Relaxed crystal structures

Cu2O(SeO3) (C2/m), relaxed in r2SCAN:
{"group": "C2/m", "cell": {"a": 9.199, "b": 6.513, "c": 8.419, "beta": 125.88}, "sites": [["Cu", "4e", 0.25, 0.25, 0], ["Cu", "4i", 0.0792, 0, 0.2111], ["Se", "4i", 0.6544, 0, 0.3305], ["O", "4i", 0.1619, 0, 0.0179], ["O", "4i", 0.6868, 0, 0.5488], ["O", "8j", 0.5092, 0.2033, 0.2114]]}

Cu7O8 (Fmmm), relaxed in r2SCAN:
{"group": "Fmmm", "cell": {"a": 11.558, "b": 5.641, "c": 10.221}, "sites": [["Cu", "4b", 0.5, 0, 0], ["Cu", "8g", 0.247, 0, 0], ["Cu", "16l", 0.1304, 0.25, 0.25], ["O", "16n", 0.1355, 0, 0.1314], ["O", "16n", 0.376, 0, 0.1227]]}

Zn2O(SeO4) (C2/c), no spin, relaxed in r2SCAN:
{"group": "C2/c", "cell": {"a": 8.076, "b": 8.082, "c": 7.222, "beta": 124.32}, "sites": [["Zn", "4a", 0, 0, 0], ["Zn", "4c", 0.25, 0.25, 0], ["Se", "4e", 0, 0.3659, 0.25], ["O", "4e", 0, 0.8711, 0.25], ["O", "8f", 0.0702, 0.2428, 0.1248], ["O", "8f", 0.1927, 0.4833, 0.4241]]}

Cu2O(SeO4) (P-1), relaxed in r2SCAN:
{"group": "P-1", "cell": {"a": 5.652, "b": 5.756, "c": 7.376, "alpha": 107.59, "beta": 99.39, "gamma": 111.82}, "sites": [["Cu", "1a", 0, 0, 0], ["Cu", "1e", 0.5, 0.5, 0], ["Cu", "2i", 0.0776, 0.6543, 0.2084], ["Se", "2i", 0.4034, 0.7844, 0.6838], ["O", "2i", 0.1483, 0.3693, 0.0259], ["O", "2i", 0.2611, 0.0645, 0.2584], ["O", "2i", 0.2832, 0.6471, 0.439], ["O", "2i", 0.3036, 0.0029, 0.7986], ["O", "2i", 0.3179, 0.5233, 0.7548]]}

Cu2O(SeO4) (C2/m), relaxed in r2SCAN:
{"group": "C2/m", "cell": {"a": 9.913, "b": 5.159, "c": 7.997, "beta": 93.01}, "sites": [["Cu", "4i", 0.1216, 0, 0.105], ["Cu", "4i", 0.412, 0, 0.1369], ["Se", "4i", 0.7281, 0, 0.3163], ["O", "4g", 0, 0.2457, 0], ["O", "4i", 0.5664, 0, 0.3379], ["O", "4i", 0.8317, 0, 0.4762], ["O", "8j", 0.261, 0.2458, 0.1858]]}

Cu2O(SeO3) (C2/m), relaxed in r2SCAN:
{"group": "C2/m", "cell": {"a": 9.789, "b": 5.134, "c": 7.768, "beta": 107.79}, "sites": [["Cu", "4i", 0.1467, 0, 0.1116], ["Cu", "4i", 0.4418, 0, 0.148], ["Se", "4i", 0.8093, 0, 0.3575], ["O", "4g", 0, 0.2455, 0], ["O", "4i", 0.6449, 0, 0.3755], ["O", "8j", 0.3027, 0.2464, 0.2062]]}
